Relaxed surfaces of Mo2GaC (P63/mmc)

Miller indices refer to the conventional cell with roughly a = 3.0 Å, c = 13.1 Å. A slab's termination, or an adsorbate's site, needn't be the most stable one. Unless it was free, the lattice is the bulk crystal's, which may come from another functional.

A (10-10) slab (8 C, 8 Ga and 16 Mo atoms), relaxed in r2SCAN:
32
Lattice="3.0564 0 0 0 13.0896 0 0 0 26.0499" pbc="T T F"
Ga 1.528 3.272 7.464
Mo 0 1.27 8.442
Mo 0 5.275 8.442
C 1.528 6.594 8.921
C 1.528 13.041 8.921
Mo 0 7.657 9.911
Mo 0 11.978 9.911
Ga 0 3.272 10.076
Ga 1.528 9.817 10.634
Mo 1.528 1.107 10.851
Mo 1.528 5.438 10.851
C 0 6.657 11.669
C 0 12.977 11.669
Ga 1.528 3.272 12.556
Mo 1.528 7.754 12.642
Mo 1.528 11.88 12.642
Mo 0 1.209 13.407
Mo 0 5.336 13.407
Ga 0 9.817 13.494
C 1.528 0.112 14.381
C 1.528 6.433 14.381
Mo 0 7.652 15.199
Mo 0 11.982 15.199
Ga 0 3.272 15.416
Ga 1.528 9.817 15.974
Mo 1.528 1.112 16.138
Mo 1.528 5.433 16.138
C 0 0.049 17.129
C 0 6.496 17.129
Mo 1.528 7.814 17.608
Mo 1.528 11.82 17.608
Ga 0 9.817 18.586

A (10-11) slab (8 C, 8 Ga and 16 Mo atoms), relaxed in r2SCAN with the first 13 atoms held:
32
Lattice="3.0564 0 0 1.5282 13.3545 0 0 0 25.8368" pbc="T T F"
C 3.056 5.366 10.98
Ga 1.528 1.983 11.196
Mo 1.528 13.096 11.643
Mo 1.528 6.332 12.075
C 3.056 11.781 12.277
Mo 3.056 3.875 12.479
Mo 1.528 10.465 12.911
Ga 3.056 8.223 13.358
C 1.528 4.841 13.574
Ga 3.056 1.459 13.79
Mo 3.056 12.572 14.237
Mo 3.056 5.807 14.67
C 1.528 11.256 14.871
Mo 3.056 4.819 7.531
C 1.528 5.916 8.278
Ga 3.056 2.393 8.425
Mo 1.528 0.294 9.286
Mo 3.056 6.759 9.496
C 1.528 12.282 9.529
Mo 1.528 4.366 9.902
Mo 3.056 11.073 10.34
Ga 1.528 8.794 10.534
Mo 1.528 3.386 15.163
Mo 3.056 9.956 15.489
Ga 1.528 7.728 15.874
C 3.056 4.265 16.313
Ga 1.528 0.953 16.465
Mo 1.528 12.009 16.788
Mo 1.528 5.452 17.059
C 3.056 10.806 17.58
Mo 1.528 9.409 17.831
Ga 3.056 7.25 18.399

A (20-21) slab (16 C, 16 Ga and 32 Mo atoms), relaxed in r2SCAN with the first 28 atoms held:
64
Lattice="3.0564 0 0 1.5282 26.3126 0 0 0 26.8769" pbc="T T F"
Mo 1.528 17.933 11.24
Ga 1.528 2.635 11.467
C 3.056 12.491 11.577
Ga 1.528 22.347 11.686
Mo 1.528 7.048 11.913
Mo 3.056 0.448 12.133
C 3.056 19.002 12.235
Mo 1.528 11.244 12.337
Mo 3.056 4.643 12.557
Ga 1.528 15.658 12.784
C 3.056 25.514 12.893
Ga 3.056 9.057 13.003
Mo 1.528 20.072 13.23
Mo 3.056 13.471 13.449
C 1.528 5.713 13.552
Mo 1.528 24.267 13.654
Mo 3.056 17.667 13.874
Ga 3.056 2.368 14.1
C 1.528 12.224 14.21
Ga 3.056 22.081 14.32
Mo 3.056 6.782 14.547
Mo 1.528 0.182 14.766
C 1.528 18.736 14.869
Mo 3.056 10.978 14.971
Mo 1.528 4.377 15.19
Ga 3.056 15.391 15.417
C 1.528 25.248 15.527
Ga 1.528 8.791 15.637
Mo 3.056 5.077 7.543
Ga 1.528 16.199 7.652
C 1.528 6.251 8.164
Mo 3.056 14.093 8.427
Ga 3.056 2.748 8.681
C 1.528 12.751 8.805
Mo 3.056 18.102 8.836
Mo 3.056 7.22 9.285
C 1.528 19.348 9.486
Mo 1.528 0.739 9.744
Mo 3.056 11.614 9.717
Mo 1.528 4.873 9.936
Ga 1.528 9.352 10.121
C 1.528 25.71 10.127
Ga 3.056 15.924 10.228
Mo 3.056 20.268 10.62
Mo 1.528 13.746 10.84
C 3.056 5.985 10.888
Mo 3.056 24.588 11.061
Mo 3.056 19.8 15.844
Mo 1.528 13.133 16.051
C 3.056 5.371 16.283
Mo 3.056 24.003 16.264
Mo 1.528 17.472 16.484
Ga 1.528 2.111 16.814
Ga 1.528 21.818 16.87
Mo 1.528 6.602 16.954
C 3.056 12.017 16.983
Mo 1.528 10.672 17.381
Mo 1.528 26.17 17.364
C 3.056 18.395 17.613
Ga 3.056 8.535 18.138
Mo 1.528 19.645 18.255
C 3.056 25.043 18.267
Mo 1.528 23.677 18.65
Ga 3.056 21.568 19.42

A (10-12) slab (10 C, 10 Ga and 20 Mo atoms), relaxed in r2SCAN:
40
Lattice="3.0564 0 0 0 14.1195 0 0 0 26.9039" pbc="T T F"
Mo 0 4.1 7.501
Ga 0 1.567 7.973
C 1.528 5.105 8.374
C 0 12.044 8.436
Mo 1.528 13.448 8.451
Ga 0 8.423 8.854
Mo 1.528 10.713 9.011
Mo 0 5.795 9.686
Mo 1.528 3.357 9.772
Ga 1.528 0.783 10.559
Mo 0 12.531 10.652
C 0 4.126 11.002
C 1.528 11.108 10.999
Ga 1.528 7.457 11.241
Mo 0 9.688 11.446
Mo 0 2.353 12.193
Mo 1.528 4.851 12.262
Ga 0 13.868 13.013
Mo 1.528 11.594 13.108
C 1.528 3.09 13.452
C 0 10.15 13.452
Mo 1.528 8.706 13.796
Ga 0 6.432 13.891
Mo 1.528 1.33 14.641
Mo 0 3.827 14.711
Mo 0 10.612 15.458
Ga 1.528 12.842 15.663
C 0 2.054 15.902
C 1.528 9.192 15.905
Ga 1.528 5.397 16.345
Mo 0 7.769 16.252
Mo 1.528 2.823 17.132
Mo 0 0.386 17.218
Mo 1.528 9.587 17.893
Ga 0 11.877 18.05
C 1.528 1.075 18.53
Mo 1.528 6.852 18.453
C 0 8.255 18.467
Ga 0 4.613 18.931
Mo 0 2.08 19.403
